Relaxed crystal structures

Na4SiO4 (P42/nmc), relaxed in r2SCAN:
{"group": "P4_2/nmc", "origin": 2, "cell": {"a": 6.401, "c": 5.298}, "sites": [["Na", "8g", 0.25, 0.0341, 0.6352], ["Si", "2a", 0.75, 0.25, 0.75], ["O", "8g", 0.25, 0.5426, 0.0663]]}

Na4SiO4 (Fddd), relaxed in r2SCAN:
{"group": "Fddd", "origin": 2, "cell": {"a": 5.81, "b": 10.625, "c": 15.197}, "sites": [["Na", "16g", 0.125, 0.125, 0.3196], ["Na", "16g", 0.125, 0.125, 0.5244], ["Si", "8a", 0.125, 0.125, 0.125], ["O", "32h", 0.0361, 0.2831, 0.436]]}

Na4SiO4 (C2/c), relaxed in r2SCAN:
{"group": "C2/c", "cell": {"a": 5.85, "b": 10.518, "c": 8.294, "beta": 115.39}, "sites": [["Na", "8f", 0.0653, 0.1346, 0.4471], ["Na", "8f", 0.1536, 0.3911, 0.1432], ["Si", "4e", 0, 0.6281, 0.25], ["O", "8f", 0.1609, 0.284, 0.6704], ["O", "8f", 0.1979, 0.4677, 0.903]]}
